Relaxed structures from a DFT study of Pt on Si's site at the Lomer edge dislocation in Si (Fd-3m)

They can include metastable forms and reference structures, such as a clean host or a free molecule. Learned potentials proposed many of the starting structures, and made any amorphous part.

The defect in the dipole's cell (PtSi559), relaxed in r2SCAN:
560
Lattice="19.118 -19.3038 -1.9265 19.1181 19.3038 1.9234 0 0 15.3992" pbc="T T T"
Si 19.194 -17.247 -0.002
Si 21.212 -15.866 -0.002
Si 17.384 -15.841 -0.002
Si 15.888 -11.679 -0.002
Si 19.623 -11.74 -0.002
Si 23.466 -11.734 -0.002
Si 12.116 -11.561 -0.004
Si 25.447 -10.371 -0.002
Si 14.041 -10.296 -0.003
Si 17.779 -10.317 -0.001
Si 21.548 -10.346 -0.002
Si 8.273 -6.47 0
Si 12.112 -6.474 -0.001
Si 15.826 -6.309 -0.001
Si 19.53 -6.196 0.001
Si 23.399 -6.17 -0.001
Si 27.357 -6.044 0
Si 31.282 -6.046 0.001
Si 10.194 -5.236 0
Si 6.491 -5.019 0
Si 13.896 -5.024 -0.001
Si 17.579 -4.814 -0.002
Si 21.396 -4.812 0
Si 25.295 -4.749 0
Si 33.338 -4.74 -0.001
Si 29.325 -4.589 0.002
Si 9.006 -1.241 -0.001
Si 11.388 -1.242 -0.001
Si 5.41 -0.763 0
Si 14.984 -0.762 -0.003
Si 1.537 -0.706 -0.001
Si 18.868 -0.694 -0.011
Si 35.899 -0.665 -0.004
Si 22.741 -0.649 -0.04
Si 26.718 -0.615 0.007
Si 31.955 -0.545 -0.004
Si 24.119 2.077 1.82
Si 18.846 -18.591 1.923
Si 17.574 -14.485 1.923
Si 21.391 -14.495 1.923
Si 19.527 -13.106 1.923
Si 23.393 -13.136 1.923
Si 15.822 -12.991 1.924
Si 10.185 -9.022 1.92
Si 14.045 -9.011 1.923
Si 17.78 -8.982 1.925
Si 21.549 -8.956 1.923
Si 25.449 -8.937 1.924
Si 29.314 -8.932 1.924
Si 12.118 -7.754 1.922
Si 8.261 -7.745 1.925
Si 15.89 -7.623 1.923
Si 19.626 -7.561 1.925
Si 23.469 -7.571 1.924
Si 27.378 -7.489 1.925
Si 10.197 -3.99 1.924
Si 6.585 -3.718 1.924
Si 13.808 -3.722 1.924
Si 17.398 -3.452 1.92
Si 21.23 -3.418 1.909
Si 25.179 -3.345 1.921
Si 33.464 -3.34 1.922
Si 29.334 -3.132 1.932
Si 8.508 -2.475 1.924
Si 11.886 -2.476 1.924
Si 4.987 -2.096 1.925
Si 15.406 -2.097 1.922
Si 19.208 -2.042 1.915
Si 23.083 -2.004 1.912
Si 35.568 -2.017 1.922
Si 27.098 -1.928 1.94
Si 31.57 -1.895 1.924
Si 7.938 1.896 1.924
Si 12.452 1.895 1.923
Si 3.935 2.023 1.924
Si 16.457 2.023 1.921
Si 20.318 2.059 1.915
Si 34.516 2.101 1.921
Si 27.619 2.469 1.914
Si 30.997 2.479 1.92
Si 10.194 3.11 1.924
Si 6.042 3.343 1.924
Si 14.347 3.342 1.923
Si 18.296 3.441 1.919
Si 22.128 3.462 1.886
Si 25.696 3.713 1.909
Si 32.919 3.724 1.921
Si 29.304 3.988 1.919
Si 8.256 7.481 1.924
Si 12.13 7.481 1.925
Si 16.035 7.572 1.926
Si 19.861 7.589 1.94
Si 23.61 7.635 1.928
Si 27.361 7.731 1.913
Si 10.194 8.923 1.925
Si 14.056 8.933 1.926
Si 17.942 8.974 1.934
Si 21.718 8.993 1.925
Si 25.454 9.017 1.925
Si 29.297 8.999 1.916
Si 23.681 12.998 1.924
Si 16.111 13.139 1.926
Si 19.975 13.113 1.925
Si 18.112 14.501 1.925
Si 21.928 14.491 1.924
Si 19.195 -17.248 3.848
Si 21.213 -15.866 3.848
Si 17.386 -15.841 3.848
Si 15.891 -11.678 3.85
Si 19.625 -11.739 3.849
Si 23.467 -11.734 3.848
Si 12.121 -11.559 3.849
Si 25.448 -10.372 3.848
Si 14.044 -10.294 3.849
Si 21.549 -10.346 3.848
Si 8.276 -6.469 3.849
Si 12.111 -6.478 3.848
Si 15.827 -6.307 3.847
Si 19.537 -6.182 3.844
Si 23.398 -6.165 3.847
Si 27.355 -6.039 3.848
Si 10.196 -5.235 3.849
Si 6.492 -5.019 3.849
Si 13.896 -5.026 3.848
Si 17.581 -4.81 3.846
Si 21.406 -4.79 3.842
Si 25.293 -4.742 3.848
Si 33.335 -4.736 3.848
Si 9.005 -1.242 3.849
Si 11.388 -1.243 3.849
Si 5.41 -0.763 3.849
Si 14.982 -0.764 3.847
Si 1.538 -0.706 3.849
Si 18.856 -0.705 3.846
Si 22.73 -0.66 3.84
Si 35.901 -0.664 3.846
Si 26.673 -0.553 3.841
Si 31.959 -0.543 3.847
Si 7.546 0.546 3.849
Si 12.846 0.545 3.848
Si 3.602 0.67 3.849
Si 16.789 0.67 3.847
Si 20.665 0.718 3.842
Si 24.539 0.765 3.812
Si 34.093 0.769 3.847
Si 28.12 1.244 3.844
Si 30.501 1.246 3.846
Si 10.195 4.571 3.849
Si 6.168 4.741 3.849
Si 14.222 4.739 3.849
Si 18.116 4.807 3.847
Si 21.938 4.805 3.833
Si 25.599 5.013 3.84
Si 33.012 5.025 3.847
Si 29.306 5.234 3.845
Si 8.231 6.034 3.849
Si 12.158 6.033 3.849
Si 16.113 6.166 3.848
Si 19.982 6.192 3.844
Si 23.679 6.31 3.844
Si 27.382 6.464 3.843
Si 31.226 6.471 3.846
Si 23.613 11.685 3.849
Si 22.118 15.848 3.848
Si 18.291 15.872 3.848
Si 20.308 17.254 3.848
Si 17.781 -10.316 3.851
Si 31.281 -6.043 3.852
Si 29.323 -4.585 3.854
Si 21.723 10.326 3.851
Si 25.456 10.297 3.851
Si 14.06 10.367 3.851
Si 17.951 10.357 3.857
Si 16.034 11.74 3.854
Si 19.877 11.746 3.85
Si 12.134 11.814 3.852
Si 18.846 -18.591 5.773
Si 17.574 -14.485 5.773
Si 21.391 -14.496 5.773
Si 19.527 -13.107 5.773
Si 23.393 -13.137 5.772
Si 15.821 -12.992 5.774
Si 10.185 -9.021 5.778
Si 14.047 -9.01 5.775
Si 17.785 -8.974 5.773
Si 21.55 -8.953 5.773
Si 25.448 -8.935 5.772
Si 29.314 -8.931 5.772
Si 12.119 -7.753 5.776
Si 8.262 -7.744 5.773
Si 15.892 -7.619 5.774
Si 23.469 -7.568 5.773
Si 19.633 -7.549 5.773
Si 27.377 -7.487 5.772
Si 10.196 -3.99 5.774
Si 6.585 -3.718 5.774
Si 13.806 -3.722 5.773
Si 17.394 -3.455 5.773
Si 21.224 -3.424 5.773
Si 25.169 -3.342 5.772
Si 33.462 -3.339 5.772
Si 29.318 -3.115 5.773
Si 8.508 -2.475 5.773
Si 11.885 -2.476 5.774
Si 4.987 -2.096 5.774
Si 15.404 -2.098 5.772
Si 19.203 -2.047 5.773
Si 23.071 -2.011 5.773
Si 35.567 -2.017 5.772
Si 27.061 -1.894 5.773
Si 31.567 -1.893 5.773
Si 7.939 1.896 5.774
Si 12.453 1.895 5.774
Si 3.936 2.023 5.774
Si 16.456 2.021 5.773
Si 20.316 2.056 5.773
Si 24.111 2.095 5.773
Si 34.517 2.101 5.772
Si 27.62 2.474 5.772
Si 30.999 2.479 5.772
Si 10.195 3.109 5.774
Si 6.043 3.343 5.774
Si 14.348 3.341 5.774
Si 18.297 3.438 5.773
Si 22.126 3.461 5.773
Si 25.7 3.721 5.772
Si 32.92 3.724 5.772
Si 29.308 3.991 5.772
Si 8.257 7.481 5.774
Si 12.133 7.48 5.774
Si 16.041 7.567 5.774
Si 19.885 7.556 5.773
Si 23.611 7.62 5.772
Si 27.372 7.738 5.772
Si 10.195 8.922 5.774
Si 14.061 8.93 5.774
Si 17.959 8.954 5.774
Si 21.724 8.985 5.773
Si 25.454 9.008 5.773
Si 29.304 9.005 5.772
Si 23.682 12.999 5.772
Si 16.108 13.145 5.774
Si 19.976 13.115 5.773
Si 18.111 14.502 5.773
Si 21.928 14.492 5.773
Si 19.194 -17.248 7.698
Si 21.212 -15.866 7.698
Si 17.385 -15.842 7.698
Si 15.889 -11.678 7.697
Si 19.623 -11.739 7.697
Si 23.466 -11.734 7.697
Si 12.116 -11.561 7.702
Si 25.447 -10.371 7.697
Si 14.041 -10.295 7.7
Si 17.78 -10.316 7.696
Si 21.548 -10.346 7.697
Si 8.273 -6.47 7.698
Si 12.114 -6.473 7.698
Si 15.829 -6.305 7.699
Si 19.538 -6.182 7.701
Si 23.399 -6.165 7.698
Si 27.355 -6.039 7.697
Si 31.281 -6.044 7.693
Si 10.194 -5.236 7.699
Si 6.491 -5.019 7.698
Si 13.898 -5.022 7.699
Si 17.582 -4.809 7.7
Si 21.407 -4.79 7.703
Si 25.293 -4.742 7.697
Si 33.337 -4.739 7.695
Si 29.323 -4.585 7.691
Si 9.005 -1.242 7.698
Si 11.388 -1.243 7.699
Si 5.411 -0.763 7.699
Si 14.981 -0.764 7.698
Si 1.538 -0.707 7.699
Si 18.856 -0.705 7.701
Si 22.73 -0.659 7.707
Si 35.901 -0.664 7.697
Si 26.673 -0.553 7.705
Si 31.959 -0.543 7.697
Si 7.546 0.546 7.699
Si 12.846 0.545 7.699
Si 3.602 0.669 7.699
Si 16.789 0.67 7.699
Si 20.664 0.718 7.703
Si 24.539 0.765 7.734
Si 34.093 0.768 7.697
Si 28.12 1.244 7.699
Si 30.502 1.246 7.699
Si 10.195 4.57 7.699
Si 6.168 4.74 7.699
Si 14.222 4.739 7.699
Si 18.116 4.807 7.7
Si 21.938 4.805 7.712
Si 25.6 5.014 7.703
Si 33.011 5.024 7.698
Si 29.306 5.234 7.7
Si 8.232 6.033 7.699
Si 12.158 6.032 7.699
Si 16.113 6.166 7.699
Si 19.982 6.192 7.702
Si 23.679 6.31 7.701
Si 27.382 6.464 7.702
Si 31.226 6.47 7.698
Si 21.723 10.326 7.694
Si 25.457 10.298 7.694
Si 14.061 10.365 7.698
Si 17.951 10.357 7.69
Si 16.034 11.74 7.694
Si 19.878 11.747 7.696
Si 23.613 11.686 7.696
Si 12.136 11.812 7.698
Si 22.117 15.848 7.698
Si 18.291 15.872 7.698
Si 20.308 17.254 7.698
Si 18.845 -18.592 9.623
Si 17.57 -14.485 9.623
Si 21.389 -14.495 9.622
Si 19.524 -13.107 9.622
Si 23.392 -13.136 9.622
Si 15.818 -12.99 9.623
Si 10.188 -9.014 9.624
Si 14.046 -9.009 9.623
Si 17.781 -8.981 9.621
Si 21.55 -8.955 9.621
Si 25.449 -8.937 9.621
Si 29.314 -8.931 9.621
Si 8.26 -7.743 9.623
Si 12.121 -7.749 9.623
Si 15.891 -7.621 9.623
Si 19.627 -7.56 9.62
Si 23.47 -7.571 9.621
Si 27.378 -7.489 9.62
Si 10.196 -3.99 9.624
Si 6.585 -3.719 9.624
Si 13.808 -3.72 9.624
Si 17.398 -3.452 9.626
Si 21.23 -3.417 9.637
Si 25.179 -3.345 9.624
Si 33.466 -3.342 9.622
Si 29.334 -3.131 9.614
Si 8.507 -2.475 9.623
Si 11.885 -2.476 9.624
Si 4.987 -2.096 9.624
Si 15.406 -2.096 9.624
Si 19.208 -2.041 9.631
Si 23.083 -2.002 9.635
Si 35.569 -2.019 9.621
Si 27.096 -1.927 9.607
Si 31.571 -1.897 9.621
Si 7.938 1.896 9.624
Si 12.453 1.895 9.624
Si 3.935 2.022 9.624
Si 16.457 2.023 9.626
Si 20.318 2.059 9.631
Si 34.516 2.1 9.622
Si 27.619 2.468 9.63
Si 30.997 2.478 9.625
Si 10.195 3.109 9.624
Si 6.042 3.342 9.624
Si 14.347 3.342 9.625
Si 18.296 3.441 9.628
Si 25.697 3.714 9.635
Si 32.919 3.723 9.623
Si 29.304 3.987 9.626
Si 8.256 7.481 9.623
Si 12.13 7.481 9.623
Si 16.036 7.571 9.622
Si 19.861 7.59 9.605
Si 23.61 7.636 9.617
Si 27.361 7.731 9.632
Si 10.194 8.923 9.623
Si 14.057 8.932 9.622
Si 17.942 8.974 9.613
Si 21.718 8.994 9.62
Si 25.454 9.018 9.621
Si 29.297 8.999 9.629
Si 23.681 12.999 9.621
Si 16.111 13.14 9.621
Si 19.975 13.114 9.621
Si 18.111 14.501 9.622
Si 21.928 14.492 9.622
Si 24.119 2.079 9.725
Si 22.128 3.463 9.66
Si 19.189 -17.247 11.548
Si 21.209 -15.866 11.547
Si 17.377 -15.842 11.547
Si 15.889 -11.678 11.548
Si 19.624 -11.739 11.547
Si 23.466 -11.734 11.547
Si 12.118 -11.558 11.548
Si 25.447 -10.371 11.547
Si 14.043 -10.294 11.548
Si 17.78 -10.317 11.547
Si 21.548 -10.346 11.547
Si 8.273 -6.469 11.549
Si 12.112 -6.473 11.548
Si 15.826 -6.308 11.548
Si 19.53 -6.195 11.545
Si 23.399 -6.17 11.546
Si 27.357 -6.044 11.546
Si 31.282 -6.046 11.545
Si 10.194 -5.236 11.549
Si 6.49 -5.019 11.549
Si 13.896 -5.024 11.548
Si 17.579 -4.814 11.548
Si 21.396 -4.812 11.546
Si 25.295 -4.749 11.545
Si 33.338 -4.74 11.547
Si 29.325 -4.589 11.543
Si 9.005 -1.242 11.548
Si 11.388 -1.243 11.549
Si 5.41 -0.764 11.549
Si 14.985 -0.762 11.55
Si 1.537 -0.707 11.549
Si 35.9 -0.665 11.547
Si 26.717 -0.613 11.541
Si 31.956 -0.546 11.548
Si 7.545 0.545 11.549
Si 12.847 0.545 11.549
Si 3.602 0.669 11.549
Si 34.09 0.766 11.546
Si 28.119 1.224 11.55
Si 30.498 1.245 11.549
Si 10.192 4.571 11.548
Si 6.166 4.74 11.548
Si 14.216 4.741 11.549
Si 18.105 4.818 11.548
Si 21.871 4.885 11.533
Si 33.006 5.026 11.547
Si 8.229 6.034 11.548
Si 12.154 6.034 11.548
Si 16.104 6.171 11.548
Si 19.937 6.245 11.53
Si 23.661 6.329 11.543
Si 21.72 10.328 11.545
Si 25.454 10.3 11.546
Si 14.059 10.367 11.547
Si 17.95 10.357 11.545
Si 16.034 11.74 11.546
Si 19.876 11.748 11.546
Si 23.611 11.687 11.546
Si 12.134 11.814 11.546
Si 22.117 15.847 11.548
Si 18.291 15.871 11.548
Si 20.308 17.253 11.547
Si 18.868 -0.694 11.557
Si 22.741 -0.648 11.589
Si 16.794 0.672 11.552
Si 20.676 0.734 11.568
Si 25.562 5 11.568
Si 29.29 5.232 11.551
Si 27.361 6.452 11.564
Si 31.216 6.467 11.55
Si 24.64 0.688 11.672
Si 18.845 -18.591 13.473
Si 17.571 -14.485 13.472
Si 21.389 -14.495 13.472
Si 19.525 -13.107 13.472
Si 23.392 -13.136 13.472
Si 15.818 -12.991 13.472
Si 10.188 -9.014 13.473
Si 14.046 -9.009 13.473
Si 17.781 -8.982 13.473
Si 21.55 -8.956 13.472
Si 25.449 -8.937 13.472
Si 29.314 -8.932 13.472
Si 8.26 -7.743 13.474
Si 12.121 -7.749 13.473
Si 15.891 -7.622 13.473
Si 19.627 -7.56 13.472
Si 23.47 -7.572 13.472
Si 27.378 -7.489 13.472
Si 10.195 -3.991 13.474
Si 6.584 -3.719 13.474
Si 13.806 -3.722 13.473
Si 17.393 -3.457 13.472
Si 21.212 -3.451 13.472
Si 25.18 -3.357 13.472
Si 33.466 -3.343 13.472
Si 29.336 -3.14 13.472
Si 8.507 -2.475 13.473
Si 11.884 -2.477 13.474
Si 4.986 -2.096 13.474
Si 15.405 -2.098 13.473
Si 19.204 -2.052 13.473
Si 23.058 -2.054 13.473
Si 35.569 -2.019 13.472
Si 27.106 -1.943 13.473
Si 31.571 -1.9 13.472
Si 7.938 1.896 13.473
Si 12.454 1.896 13.473
Si 3.933 2.023 13.474
Si 16.465 2.031 13.473
Pt 23.946 2.043 13.476
Si 20.367 2.114 13.473
Si 34.504 2.102 13.471
Si 27.566 2.449 13.471
Si 30.974 2.487 13.472
Si 10.194 3.11 13.473
Si 6.041 3.343 13.473
Si 14.349 3.344 13.473
Si 18.306 3.451 13.473
Si 22.135 3.609 13.47
Si 25.591 3.631 13.47
Si 32.904 3.725 13.471
Si 29.26 3.981 13.472
Si 8.256 7.481 13.473
Si 12.13 7.481 13.473
Si 16.034 7.573 13.473
Si 19.862 7.587 13.473
Si 23.605 7.636 13.472
Si 27.367 7.747 13.472
Si 10.193 8.923 13.473
Si 14.055 8.934 13.473
Si 17.943 8.973 13.473
Si 21.716 8.997 13.472
Si 25.45 9.018 13.472
Si 29.303 9.009 13.472
Si 23.68 12.998 13.472
Si 16.111 13.139 13.473
Si 19.975 13.113 13.473
Si 18.111 14.501 13.473
Si 21.927 14.491 13.473
Si 24.642 0.683 15.275
Si 7.545 0.546 15.398
Si 12.847 0.546 15.398
Si 3.602 0.67 15.399
Si 16.794 0.672 15.394
Si 20.676 0.734 15.378
Si 34.09 0.766 15.396
Si 28.118 1.224 15.393
Si 30.498 1.246 15.394
Si 10.192 4.571 15.398
Si 6.166 4.741 15.398
Si 14.216 4.742 15.398
Si 18.105 4.818 15.398
Si 21.872 4.883 15.41
Si 25.561 4.999 15.375
Si 33.006 5.026 15.395
Si 29.29 5.232 15.392
Si 8.229 6.034 15.398
Si 12.154 6.034 15.398
Si 16.103 6.172 15.399
Si 19.938 6.244 15.415
Si 23.661 6.328 15.401
Si 27.36 6.451 15.38
Si 31.216 6.467 15.393
Si 21.72 10.328 15.399
Si 25.454 10.3 15.398
Si 14.059 10.367 15.399
Si 17.95 10.357 15.401
Si 16.034 11.74 15.4
Si 19.876 11.748 15.399
Si 23.611 11.687 15.398
Si 12.134 11.814 15.399
Si 22.117 15.847 15.398
Si 18.292 15.87 15.398
Si 20.308 17.253 15.398
